Relaxed structures: amorphous Si90Ca10 oxynitride with 17% N

A learned potential made each cell by melting and quenching, and DFT then relaxed it at 0 K.

A cell of the glass, with its volume free (Ca3N12O55Si35), relaxed in r2SCAN+rVV10:
105
Lattice="11.386 0 0 0 11.386 0 0 0 11.386" pbc="T T T"
Si 6.077 5.593 0.177
O 9.537 6.518 0.303
Si 3.288 6.596 0.423
Si 7.075 0.667 0.6
O 1.637 9.816 0.662
Si 4.014 0.486 1.237
O 5.569 0.762 1.179
O 3.415 7.981 1.278
O 3.017 5.345 1.396
O 3.363 1.851 1.793
O 6.404 5.656 1.784
Si 2.637 9.299 1.791
O 7.951 0.279 1.894
Si 9.551 6.87 1.891
O 10.812 7.941 1.977
O 3.695 10.513 2.215
O 9.789 5.374 2.602
N 8.234 7.565 2.641
Si 2.297 5.252 2.823
O 1.714 3.742 2.951
O 1.138 6.337 2.951
Si 2.637 2.411 3.104
Si 7.046 6.488 3.072
Si 0.539 7.819 3.121
O 1.768 8.882 3.095
Si 7.791 0.097 3.495
O 1.603 1.265 3.511
O 5.73 7.278 3.76
N 3.465 5.425 4.008
O 6.892 10.244 4.026
O 9.323 11.143 4.006
O 7.288 1.495 4.148
Si 9.296 4.877 4.069
O 3.776 2.778 4.23
O 9.174 3.302 4.43
N 7.718 5.494 4.407
O 11.047 7.88 4.499
Ca 8.862 8.917 4.515
Si 4.609 6.493 4.637
Ca 4.787 9.872 4.629
O 0.247 10.674 4.571
Si 1.392 0.387 4.845
Si 3.95 4.159 5.072
O 10.518 5.336 5.073
O 2.976 0.042 5.269
Si 8.15 2.296 5.279
Si 10.286 0.143 5.37
O 3.814 7.75 5.366
N 5.315 5.178 5.529
Si 11.244 6.71 5.65
N 0.375 1.251 5.949
Si 6.974 4.866 5.878
O 9.166 1.271 5.992
N 1.398 6.341 6.014
N 7.06 3.181 6.278
Ca 0.482 3.835 6.278
O 2.996 4.043 6.423
O 9.868 10.224 6.352
Si 2.64 7.287 6.547
Si 3.656 0.464 6.81
N 4.763 1.625 6.79
O 10.21 7.177 6.81
O 7.772 5.524 7.181
O 2.159 8.691 7.206
O 4.177 10.3 7.273
Si 5.805 2.68 7.485
O 3.665 6.439 7.515
Si 0.702 1.046 7.627
N 2.198 0.232 7.753
Si 3.623 4.827 7.774
O 5.041 4.098 8.013
N 10.214 4.18 7.981
Si 2.698 9.982 8.012
Si 9.964 10.228 7.998
O 0.828 2.559 8.295
Si 8.806 4.97 8.342
N 10.796 0.292 8.407
Si 10.627 7.44 8.374
O 8.416 10.404 8.593
O 0.521 6.536 8.756
N 10.683 8.983 8.795
O 6.479 2.263 8.928
O 2.556 4.713 8.973
O 9.233 6.552 9.099
Si 11.053 3.379 9.208
O 8.1 4.186 9.577
O 2.491 9.716 9.589
Si 1.388 5.582 9.715
Si 10.728 0.661 10.07
O 10.392 2.247 10.188
Si 7.034 3.12 10.187
Si 8.393 10.236 10.206
O 0.407 4.412 10.256
O 0.852 0.404 10.622
Si 8.566 7.105 10.564
O 8.434 8.683 10.634
O 7.128 6.444 10.685
O 2.058 6.604 10.777
Si 2.042 10.733 10.773
O 9.641 11.114 10.818
O 7.07 10.863 10.889
O 6.009 4.063 11.043
O 4.702 6.326 11.133
O 3.398 0.15 11.181
O 7.563 2.046 11.289

A cell of the glass, with its volume free (Ca3N10O50Si31), relaxed in r2SCAN+rVV10:
94
Lattice="10.9214 0 0 0 10.9214 0 0 0 10.9214" pbc="T T T"
O 1.594 4.451 0.022
N 3.416 8.837 0.432
O 5.886 3.183 0.463
Si 6.674 8.293 0.609
N 10.04 3.591 0.692
O 10.12 9.419 0.794
O 5.965 9.805 0.819
O 0.235 0.837 0.894
Si 2.338 7.633 0.993
Si 0.59 4.353 1.253
Si 4.788 6.116 1.287
O 8.077 8.13 1.335
O 3.189 6.287 1.412
Si 4.666 9.086 1.531
Si 10.55 2.174 1.594
N 5.507 7.581 1.711
O 3.786 3.179 1.853
Si 5.457 3.127 2.067
O 0.404 5.694 2.121
Si 9.296 8.889 2.055
O 5.851 1.461 2.19
N 1.025 2.988 2.243
O 2.936 0.908 2.409
O 5.43 5.015 2.354
O 1.623 8.006 2.418
O 9.347 1.79 2.609
Si 2.574 2.492 2.716
Si 0.504 7.012 3.048
O 10.001 7.784 3.019
O 4.231 9.602 3.006
O 8.969 10.139 2.982
Si 3.607 0.073 3.643
Si 9.076 0.65 3.723
N 6.078 3.232 3.747
Si 6.18 1.508 3.829
Si 5.71 4.855 4.075
O 2.96 2.693 4.278
O 4.872 0.728 4.429
N 7.568 0.799 4.53
O 0.824 6.641 4.575
O 2.398 10.718 4.628
O 4.188 5.018 4.704
O 6.595 6.034 4.651
Ca 5.123 7.957 4.671
O 10.337 0.676 4.755
O 7.04 9.007 4.896
Si 3.257 3.836 5.389
O 1.757 4.388 5.635
Si 7.399 10.365 5.677
Ca 8.212 7.301 5.823
Si 1.149 5.844 5.945
N 3.389 8.689 6.043
Si 2.504 10.111 6.142
Si 10.381 0.067 6.274
O 8.952 10.128 6.307
O 0.86 10.181 6.547
O 4.088 3.309 6.668
O 10.595 5.755 6.716
O 6.252 10.81 6.725
O 2.244 6.531 6.887
O 3.464 0.213 7.011
O 10.239 1.286 7.336
Si 3.267 7.702 7.388
O 7.122 8.021 7.486
Si 4.953 0.049 7.708
O 4.716 7.115 7.938
Si 4.485 3.017 8.239
O 5.161 1.511 8.423
Si 10.872 5.819 8.36
O 1.23 4.855 8.498
O 0.028 7.434 8.535
Si 5.922 8.137 8.504
O 5.782 3.944 8.742
N 2.568 8.461 8.757
N 5.034 9.626 8.798
Si 10.151 1.792 8.864
O 8.994 2.91 9.11
O 0.637 2.448 9.336
N 3.295 3.16 9.355
O 9.804 5.351 9.448
Si 1.05 8.281 9.434
Si 1.755 3.669 9.497
Si 3.52 9.55 9.7
O 0.604 9.797 9.74
O 9.649 0.55 9.81
O 3.04 0.104 9.918
O 6.551 7.794 10.019
Si 9.127 4.094 10.223
Si 6.121 4.36 10.258
O 7.668 4.712 10.522
O 5.179 5.58 10.752
O 1.186 7.401 10.817
Si 10.628 10.62 10.78
Ca 4.192 1.545 10.856

A cell of the glass, with its volume free (Ca4N12O54Si34), relaxed in r2SCAN+rVV10:
104
Lattice="11.2593 0 0 0 11.2593 0 0 0 11.2593" pbc="T T T"
Si 5.818 3.666 0.12
O 9.812 5.507 0.142
Si 9.986 10.168 0.345
O 6.635 10.795 0.347
O 2.531 2.875 0.369
Si 0.801 8.336 0.362
O 0.33 9.883 0.647
O 3.723 0.537 0.737
O 7.214 3.07 0.71
O 2.373 8.252 0.681
Si 3.94 8.31 0.979
O 11.204 7.369 1.344
O 4.954 4.151 1.39
Si 9.83 6.48 1.427
O 4.466 6.839 1.372
N 0.256 3.87 1.529
O 8.488 7.421 1.499
Si 1.931 3.626 1.681
N 9.049 10.039 1.743
Si 7.494 10.754 1.73
Si 7.767 2.555 2.147
O 2.719 4.988 2.142
Si 4.298 5.426 2.131
O 4.134 9.337 2.237
O 7.506 0.977 2.316
O 9.277 2.913 2.559
Si 8.456 8.67 2.578
Ca 3.038 0.159 2.708
N 6.915 9.498 2.776
Si 10.473 3.988 2.909
N 9.77 5.571 2.883
O 2.149 2.571 2.978
O 6.804 3.15 3.277
Si 5.329 9.475 3.392
N 5.197 5.476 3.583
O 9.353 8.101 3.83
O 4.855 10.854 4.083
Si 5.848 4.02 4.161
Si 9.096 6.488 4.188
O 7.469 6.604 4.246
O 5.186 8.112 4.217
N 0.087 3.643 4.384
Si 1.447 2.601 4.481
O 4.604 3.018 4.641
Si 5.893 6.708 4.575
O 1.728 0.909 4.703
O 6.595 4.412 5.527
O 9.718 5.766 5.463
Ca 5.581 0.941 5.7
O 3.469 5.273 5.664
O 2.335 2.984 5.836
O 0.974 5.975 5.789
Si 3.78 3.732 5.91
Si 11.014 4.768 5.859
O 1.908 9.893 6.032
Si 2.042 0.228 6.172
O 5.662 6.664 6.171
Si 2.361 6.011 6.651
N 7.133 2.252 6.886
O 3.501 0.525 6.971
O 9.532 0.718 7.016
Si 6.456 3.734 7.016
N 3.122 7.572 6.952
O 0.952 0.91 7.143
O 5.372 9.062 7.089
O 4.767 3.454 7.164
Si 4.817 7.517 7.241
O 7.145 10.995 7.166
N 10.889 4.03 7.288
Si 2.072 8.861 7.334
Si 8.048 1.12 7.599
O 0.634 8.237 7.709
Si 10.847 0.527 7.923
O 2.215 5.227 8.02
O 6.936 4.822 8.099
Si 6.238 10.007 8.07
O 9.498 7.916 8.323
Ca 1.357 3.169 8.412
O 2.638 9.895 8.512
Ca 11.204 5.883 8.573
O 10.961 10.345 8.573
Si 3.559 11.244 8.61
O 5.272 6.843 8.664
Si 10.808 8.769 8.977
N 5.136 10.867 9.111
O 8.288 1.293 9.224
O 10.895 1.582 9.157
Si 6.469 5.879 9.234
N 7.029 9.278 9.355
O 2.956 1.215 9.521
Si 8.385 8.243 9.54
O 7.703 6.778 9.781
Si 9.593 1.627 10.146
O 0.58 4.393 10.13
O 0.59 7.959 10.054
N 9.59 9.057 10.404
Si 5.865 9.987 10.443
O 5.987 4.97 10.471
O 4.957 2.521 10.625
O 9.645 3.033 10.885
Si 3.564 1.751 11.004
O 4.835 8.888 11.034
Si 10.761 4.167 11.246
O 9.769 0.479 11.25
